Relaxed surfaces of Sc7As5Te2 (R-3m)

Miller indices refer to the conventional cell with roughly a = 3.9 Å, c = 67.1 Å. A slab's termination, or an adsorbate's site, needn't be the most stable one. Unless it was free, the lattice is the bulk crystal's, which may come from another functional.

A (01-12) slab (20 As, 28 Sc and 8 Te atoms), relaxed in PBEsol with the first 38 atoms held:
56
Lattice="3.9003 0 0 0 22.4663 0 0 0 32.6712" pbc="T T F"
Sc 0 14.642 11.74
Sc 0 18.428 12.122
Sc 1.95 8.626 12.266
As 0 0.393 12.568
As 1.95 13.143 12.721
As 0 6.954 13.229
As 1.95 19.704 13.382
Sc 0 11.47 13.684
Sc 1.95 1.668 13.828
Sc 1.95 5.454 14.21
Te 0 16.31 14.171
As 1.95 9.879 14.655
Sc 0 21.112 14.655
Te 0 3.448 15.139
Sc 1.95 14.303 15.101
Sc 1.95 18.09 15.482
Sc 0 8.288 15.627
As 1.95 0.054 15.929
As 0 12.804 16.082
As 1.95 6.615 16.59
As 0 19.365 16.742
Sc 1.95 11.132 17.045
Sc 0 1.329 17.189
Te 1.95 15.971 17.532
Sc 0 5.116 17.57
As 0 9.54 18.016
Sc 1.95 20.773 18.016
Te 1.95 3.11 18.5
Sc 0 13.965 18.462
Sc 0 17.751 18.843
Sc 1.95 7.949 18.987
As 0 22.182 19.289
As 1.95 12.466 19.442
As 0 6.276 19.95
As 1.95 19.027 20.103
Sc 0 10.793 20.405
Sc 1.95 0.991 20.55
Sc 1.95 4.777 20.931
Te 0 16.988 7.389
Sc 1.95 15.084 8.554
Sc 1.95 18.619 8.906
As 0 13.437 9.283
As 0 20.096 9.947
Sc 1.95 11.854 10.459
Te 1.95 16.638 10.903
As 0 10.128 11.169
Sc 1.95 21.371 11.416
Sc 0 20.515 21.255
As 1.95 9.291 21.502
Te 0 2.781 21.769
Sc 0 7.565 22.212
As 1.95 21.789 22.725
As 1.95 5.982 23.388
Sc 0 0.801 23.765
Sc 0 4.335 24.118
Te 1.95 2.431 25.282

A (01-18) slab (20 As, 28 Sc and 8 Te atoms), relaxed in PBEsol:
56
Lattice="3.9003 0 0 0 24.0997 0 0 0 30.6619" pbc="T T F"
Sc 0 14.408 7.983
Te 0 11.744 8.679
As 1.95 15.634 8.996
Sc 1.95 9.681 9.519
As 0 7.98 9.781
Sc 1.95 6.198 10.522
Sc 1.95 13.244 10.53
As 0 4.4 10.653
Sc 0 16.284 10.79
Sc 1.95 2.646 11.309
As 0 0.782 11.434
Te 1.95 10.74 12.105
As 1.95 17.509 12.108
Sc 1.95 23.177 12.07
As 0 14.08 12.176
Te 0 21.042 12.165
Sc 0 8.566 12.487
As 1.95 6.881 13.063
Sc 0 5.006 13.394
Sc 0 18.42 13.605
Sc 1.95 15.202 13.715
As 1.95 3.218 13.855
Sc 0 12.069 13.864
Sc 0 1.396 14.175
As 1.95 23.656 14.633
Sc 0 21.896 14.947
Te 0 9.51 15.274
As 0 16.276 15.28
As 1.95 12.986 15.382
Te 1.95 19.753 15.388
Sc 1.95 7.367 15.715
As 0 5.607 16.029
Sc 1.95 3.767 16.487
As 0 1.945 16.807
Sc 1.95 17.194 16.797
Sc 0 14.061 16.947
Sc 1.95 10.842 17.056
Sc 1.95 0.157 17.268
As 0 22.382 17.599
Sc 1.95 20.697 18.175
Te 1.95 8.221 18.496
As 1.95 15.183 18.486
Sc 0 6.085 18.592
As 0 11.753 18.554
Te 0 18.522 18.557
As 1.95 4.381 19.228
Sc 0 2.517 19.353
Sc 1.95 12.979 19.872
As 1.95 0.763 20.009
Sc 0 16.019 20.132
Sc 0 23.065 20.14
As 1.95 21.283 20.88
Sc 0 19.582 21.143
As 0 13.628 21.666
Te 1.95 17.519 21.983
Sc 1.95 14.855 22.679

A (0001) slab (10 As, 14 Sc and 4 Te atoms), relaxed in PBEsol with the first 18 atoms held:
28
Lattice="3.9003 0 0 0 6.7555 0 0 0 37.2531" pbc="T T F"
Sc 0 0 12.314
Sc 1.95 3.378 12.314
As 1.95 1.126 13.8
As 0 4.504 13.8
Sc 0 2.252 15.286
Sc 1.95 5.63 15.286
As 0 0 16.854
As 1.95 3.378 16.854
Sc 1.95 1.126 18.247
Sc 0 4.504 18.247
Te 0 2.252 20.15
Te 1.95 5.63 20.15
Sc 1.95 1.126 22.052
Sc 0 4.504 22.052
As 0 0 23.448
As 1.95 3.378 23.448
Sc 0 2.252 24.977
Sc 1.95 5.63 24.977
Te 0 6.58 7.449
Sc 1.95 0.94 9.255
Sc 0 4.64 9.443
As 0 2.26 10.606
As 1.95 5.618 10.821
As 1.95 1.116 26.434
As 0 4.511 26.639
Sc 0 0.141 27.814
Sc 1.95 3.193 27.995
Te 0 2.085 29.806

A (01-15) slab (20 As, 28 Sc and 8 Te atoms), relaxed in PBEsol with the first 38 atoms held:
56
Lattice="3.9003 0 0 1.9501 23.0511 0 0 0 32.0784" pbc="T T F"
As 3.9 20.959 11.813
As 1.95 7.813 11.986
As 1.95 17.719 12.158
Te 3.9 14.246 12.444
Sc 3.9 6.098 12.714
Sc 1.95 12.126 13.072
Sc 1.95 22.037 13.246
As 1.95 4.302 13.423
Sc 3.9 18.927 13.623
As 3.9 10.5 13.823
Sc 1.95 15.816 14.001
Sc 3.9 2.676 14.175
Sc 1.95 8.704 14.532
Te 1.95 0.556 14.802
As 1.95 20.134 15.088
As 3.9 6.989 15.261
As 3.9 16.894 15.433
Te 1.95 13.421 15.72
Sc 1.95 5.273 15.99
Sc 3.9 11.301 16.347
Sc 3.9 21.212 16.521
As 3.9 3.477 16.699
Sc 1.95 18.102 16.899
As 1.95 9.675 17.099
Sc 3.9 14.991 17.276
Sc 1.95 1.851 17.45
Sc 3.9 7.879 17.807
Te 1.95 22.782 18.077
As 3.9 19.309 18.364
As 1.95 6.164 18.536
As 1.95 16.069 18.709
Te 3.9 12.596 18.995
Sc 3.9 4.448 19.265
Sc 1.95 10.476 19.622
Sc 1.95 20.387 19.796
As 1.95 2.653 19.974
Sc 3.9 17.277 20.174
As 3.9 8.85 20.374
Sc 1.95 17.46 7.992
As 3.9 18.815 8.848
Te 1.95 14.896 8.993
Sc 3.9 12.889 10.005
As 1.95 11.209 10.451
Sc 1.95 19.704 10.529
Sc 3.9 16.61 10.665
Sc 3.9 9.543 11.421
Sc 3.9 1.05 20.707
Sc 1.95 7.05 20.963
Te 3.9 21.992 21.259
As 1.95 18.413 21.737
As 3.9 5.415 21.907
Sc 1.95 3.625 22.389
Sc 3.9 19.749 22.962
As 3.9 1.879 23.319
Sc 1.95 0.148 23.804
Te 1.95 21.148 24.688
